Relaxed point defects in Bi2Ge3O9 (P63/m)

Each is one defect in a periodic cell, named by the atoms that it adds and removes. Nearby atoms may have rearranged, and its site needn't be the most stable one. Unless it was free, the lattice is the bulk crystal's, which may come from another functional.

P in place of one O atom (Bi12Ge18O53P, charge +1), loosely relaxed in r2SCAN:
84
Lattice="0 0 9.9035 10.5022 6.0635 0 0 12.1269 0" pbc="T T T"
Bi 0.062 4.072 0.242
Bi 3.411 10.167 0.33
Bi 7.011 16.071 0.304
O 8.968 7.84 0.804
O 9.604 15.949 0.791
O 2.474 3.586 0.934
O 6.15 6.099 0.85
O 2.548 12.62 0.954
O 1.667 8.398 1.06
O 9.869 12.87 1.169
O 4.952 14.525 1.224
P 7.099 11.367 1.446
O 6.273 8.356 1.726
O 5.701 11.895 2.174
O 3.913 7.713 2.321
Ge 3.03 4.356 2.439
O 1.788 5.667 2.418
Ge 5.363 6.684 2.374
Ge 9.273 7.323 2.445
Ge 2.164 7.402 2.434
O 7.431 14.151 2.398
Ge 10.051 16.398 2.43
Ge 8.673 12.816 2.455
Ge 5.702 13.669 2.535
O 4.655 4.983 2.645
O 1.213 10.915 2.645
Ge 1.819 12.599 2.55
O 0.479 1.623 2.795
O 8.916 5.636 2.819
Ge 7.098 9.518 2.792
O 8.457 8.503 3.535
O 9.584 15.186 3.582
O 3 12.599 3.846
O 2.557 3.414 3.856
O 6.191 6.638 3.963
O 1.782 8.079 4.009
O 9.477 12.459 4.003
O 6.093 9.664 4.237
O 5.36 14.2 4.155
Bi 6.88 4.106 4.641
Bi 0.074 4.104 4.671
Bi 3.512 10.066 4.687
Bi 10.469 14.052 5.181
Bi 3.489 2.068 5.269
Bi 6.706 8.03 5.513
O 1.025 2.623 5.943
O 5.117 4.076 5.873
O 0.893 5.662 5.9
O 1.726 9.968 5.882
O 7.697 5.64 5.975
O 4.493 8.546 6.025
O 8.903 9.867 6.012
O 7.932 14.879 5.989
O 4.086 11.523 6.157
O 8.651 12.498 7.23
O 6.542 10.446 7.333
Ge 1.322 10.832 7.35
O 5.833 13.312 7.303
Ge 0.49 1.802 7.399
Ge 8.735 5.582 7.383
O 9.326 7.278 7.41
Ge 8.312 10.763 7.404
O 1.653 12.564 7.393
Ge 7.512 13.878 7.365
O 10.06 16.551 7.38
Ge 4.793 4.739 7.463
Ge 1.722 5.653 7.451
Ge 5.227 11.636 7.483
O 3.026 4.471 7.587
O 5.182 6.475 7.603
O 2.333 7.332 7.552
Ge 4.014 7.85 7.586
O 5.373 3.757 8.779
O 0.667 5.638 8.847
O 1.843 10.025 8.819
O 0.993 2.628 8.867
O 7.792 5.551 8.871
O 8.778 10.014 8.919
O 8.007 14.579 8.904
O 4.513 8.738 9.003
O 4.417 11.707 9.043
Bi 3.415 2.062 9.614
Bi 7.077 7.684 9.616
Bi 10.472 14.284 9.58

P in place of one O atom (Bi12Ge18O53P, charge +3), loosely relaxed in r2SCAN:
84
Lattice="0 0 9.9035 10.5022 6.0635 0 0 12.1269 0" pbc="T T T"
Bi 7.045 15.964 0.121
Bi 3.544 10.133 0.292
Bi 10.349 10.174 0.37
O 5.945 6.347 0.763
O 2.658 3.815 0.919
O 1.975 8.037 1.026
O 2.669 12.812 1.117
O 5.175 14.402 1.098
O 9.53 15.417 1.11
O 5.888 9.317 1.177
O 8.482 8.22 1.276
O 10.069 12.576 1.406
O 8.705 5.547 2.297
O 1.15 10.914 2.336
O 5.376 11.698 2.269
Ge 5.337 6.53 2.389
Ge 5.725 13.42 2.438
O 7.502 13.746 2.406
Ge 9.98 16.438 2.447
Ge 3.12 4.302 2.546
Ge 6.509 10.323 2.48
O 8.208 10.885 2.527
Ge 2.272 7.364 2.627
Ge 1.72 12.593 2.558
Ge 8.79 12.57 2.583
Ge 8.721 7.253 2.716
O 0.233 1.471 2.786
O 4.791 4.873 2.838
O 4.044 7.658 2.803
O 1.973 5.636 2.918
O 6.747 6.954 3.406
O 2.578 3.065 3.7
O 1.659 8.384 3.914
O 2.689 12.426 4.028
O 5.359 14.056 4.037
Bi 0.25 3.293 4.115
O 6.085 9.742 4.09
O 9.566 15.851 4.058
O 8.798 8.21 4.242
O 9.459 12.784 4.303
Bi 3.587 10.123 4.576
Bi 6.928 16.087 4.626
Bi 6.799 8.101 5.32
Bi 3.625 13.925 5.302
Bi 0.178 8.677 5.453
P 9.48 11.67 5.499
O 5.125 3.941 5.835
O 7.644 5.675 5.804
O 0.964 2.458 5.886
O 4.421 8.559 5.904
O 0.532 5.679 5.961
O 1.851 10.098 6.001
O 4.273 11.603 5.987
O 8.01 14.984 6.095
O 8.748 12.404 6.749
O 5.986 13.173 7.223
O 10.076 16.637 7.158
Ge 8.644 5.581 7.252
O 6.585 10.272 7.262
Ge 7.614 13.796 7.302
Ge 0.428 1.786 7.434
O 2.884 4.465 7.372
Ge 4.688 4.688 7.362
O 5.073 6.414 7.437
O 2.231 7.307 7.407
O 9.254 7.273 7.385
Ge 3.947 7.805 7.428
Ge 5.325 11.517 7.411
Ge 1.582 5.644 7.468
Ge 8.41 10.161 7.546
Ge 1.319 10.895 7.505
O 1.653 12.615 7.625
O 5.26 3.74 8.727
O 7.764 5.406 8.742
O 0.771 2.781 8.821
O 0.524 5.639 8.857
O 4.452 8.676 8.863
O 1.72 9.984 8.94
O 4.381 11.625 8.887
O 8.08 14.326 8.899
O 8.43 10.318 9.328
Bi 3.452 2.172 9.666
Bi 6.892 8.009 9.685
Bi 0.163 8.027 9.756

P in place of one O atom (Bi12Ge18O53P, atomic moments summing to 0.5 μB), loosely relaxed in r2SCAN:
84
Lattice="0 0 9.9035 10.5022 6.0635 0 0 12.1269 0" pbc="T T T"
Bi 0.101 4.004 0.307
Bi 6.891 4.307 0.292
Bi 3.495 10.052 0.282
O 6.05 9.736 0.84
O 9.74 12.533 0.944
O 5.316 14.087 0.948
O 6.292 6.638 1.047
O 1.725 8.168 1.025
O 9.472 15.465 0.963
O 2.544 3.361 1.077
O 8.675 8.354 1.102
O 2.88 12.533 1.122
O 4.713 4.858 2.331
O 8.832 5.637 2.291
O 0.49 1.586 2.352
Ge 9.225 7.363 2.442
Ge 6.557 10.264 2.432
O 1.146 10.852 2.381
Ge 8.818 12.566 2.43
Ge 9.962 16.37 2.385
Ge 3.055 4.257 2.49
O 1.886 5.622 2.473
Ge 5.311 6.557 2.498
Ge 2.216 7.357 2.499
O 3.971 7.699 2.458
O 8.23 10.868 2.476
Ge 1.79 12.521 2.491
Ge 5.72 13.358 2.49
O 7.479 13.709 2.563
O 5.417 11.622 2.75
O 6.135 9.038 3.603
O 9.888 12.632 3.819
O 5.15 14.284 3.871
O 9.527 15.625 3.918
O 2.624 3.498 4.01
O 6.175 6.315 4.015
O 8.857 7.987 4.043
O 1.786 8.212 3.966
O 2.631 12.531 4.034
Bi 0.024 4.059 4.585
Bi 7.016 16.007 4.648
Bi 3.568 10.156 4.697
Bi 7.029 7.848 5.221
Bi 0.025 8.103 5.209
Bi 3.507 14.119 5.271
P 8.104 10.872 5.435
O 7.929 14.37 5.779
O 4.481 11.704 5.921
O 7.703 5.431 6.019
O 0.642 5.662 5.97
O 4.621 8.74 5.975
O 1.915 9.954 6.044
O 0.838 2.768 6.106
O 5.395 3.685 6.111
O 3.035 4.412 7.174
O 5.181 6.435 7.228
Ge 1.731 5.593 7.346
O 9.275 7.146 7.312
O 2.367 7.275 7.302
O 1.622 12.544 7.308
Ge 4.791 4.71 7.404
Ge 4.049 7.825 7.364
Ge 7.392 14.086 7.431
O 10.063 16.494 7.361
Ge 0.402 1.737 7.456
Ge 8.633 5.414 7.518
Ge 1.31 10.81 7.453
Ge 5.206 11.719 7.526
Ge 8.256 11.106 7.656
O 5.749 13.434 7.659
O 6.521 10.628 7.973
O 8.491 12.844 8.145
O 7.705 15.578 8.307
O 8.969 9.951 8.776
O 3.997 11.63 8.789
O 0.919 5.57 8.904
O 4.448 8.565 8.9
O 0.934 2.418 8.997
O 1.697 9.993 8.962
O 5.046 4.188 9.062
O 7.849 5.853 9.051
Bi 0.071 8.019 9.585
Bi 7.047 8.205 9.565
Bi 3.516 14.077 9.647

P in place of one O atom (Bi12Ge18O53P, charge +2, atomic moments summing to 0.7 μB), loosely relaxed in r2SCAN:
84
Lattice="0 0 9.9035 10.5022 6.0635 0 0 12.1269 0" pbc="T T T"
Bi 7.04 15.997 0.139
Bi 10.298 10.034 0.286
Bi 3.533 10.183 0.338
O 5.897 6.311 0.667
O 2.658 3.789 0.904
O 1.958 8.079 1.041
O 2.645 12.821 1.109
O 5.215 14.353 1.075
O 9.555 15.406 1.102
O 8.497 8.149 1.222
O 5.918 9.344 1.189
O 10.029 12.553 1.388
O 8.733 5.501 2.276
Ge 5.346 6.492 2.308
O 1.183 10.916 2.342
O 5.366 11.697 2.359
Ge 10.016 16.42 2.443
Ge 3.093 4.305 2.523
Ge 6.493 10.304 2.546
O 8.197 10.858 2.534
Ge 5.735 13.423 2.462
O 7.512 13.725 2.474
Ge 2.309 7.379 2.618
Ge 8.799 12.537 2.616
Ge 1.699 12.618 2.56
Ge 8.611 7.209 2.7
O 0.191 1.454 2.777
O 4.774 4.857 2.807
O 4.082 7.642 2.77
O 1.971 5.657 2.879
O 6.786 6.89 3.279
O 2.537 3.09 3.688
O 1.716 8.378 3.929
O 2.68 12.473 4.023
O 5.333 14.123 4.025
O 9.593 15.82 4.046
Bi 0.132 3.28 4.097
O 8.73 8.175 4.224
O 6.077 9.744 4.159
O 9.488 12.744 4.308
Bi 6.94 4.016 4.619
Bi 3.632 10.168 4.61
Bi 3.586 13.997 5.277
Bi 6.733 8.014 5.421
Bi 0.211 8.652 5.434
P 9.478 11.678 5.591
O 5.151 4.035 5.835
O 7.731 5.705 5.8
O 0.91 2.514 5.884
O 0.547 5.679 5.994
O 4.365 8.658 6.012
O 1.857 10.104 5.985
O 4.239 11.702 6.008
O 7.993 15.075 6.118
O 8.812 12.567 6.742
Ge 8.267 9.846 7.244
O 10.114 16.591 7.219
O 2.899 4.484 7.349
Ge 8.693 5.548 7.27
O 6.502 10.4 7.312
O 5.965 13.294 7.253
Ge 7.622 13.854 7.305
Ge 0.501 1.764 7.424
Ge 4.7 4.734 7.378
Ge 5.287 11.645 7.44
Ge 1.579 5.632 7.503
O 5.047 6.47 7.468
O 9.364 7.198 7.516
O 2.2 7.31 7.483
Ge 3.904 7.853 7.5
Ge 1.362 10.891 7.497
O 1.743 12.608 7.514
O 5.255 3.777 8.743
O 7.741 5.394 8.716
O 0.911 2.735 8.818
O 0.536 5.584 8.898
O 4.423 8.695 8.945
O 1.768 10.015 8.945
O 4.345 11.708 8.925
O 8.088 14.368 8.909
O 8.501 9.931 9.071
Bi 6.889 8.044 9.641
Bi 3.474 2.151 9.655
Bi 0.14 7.977 9.774
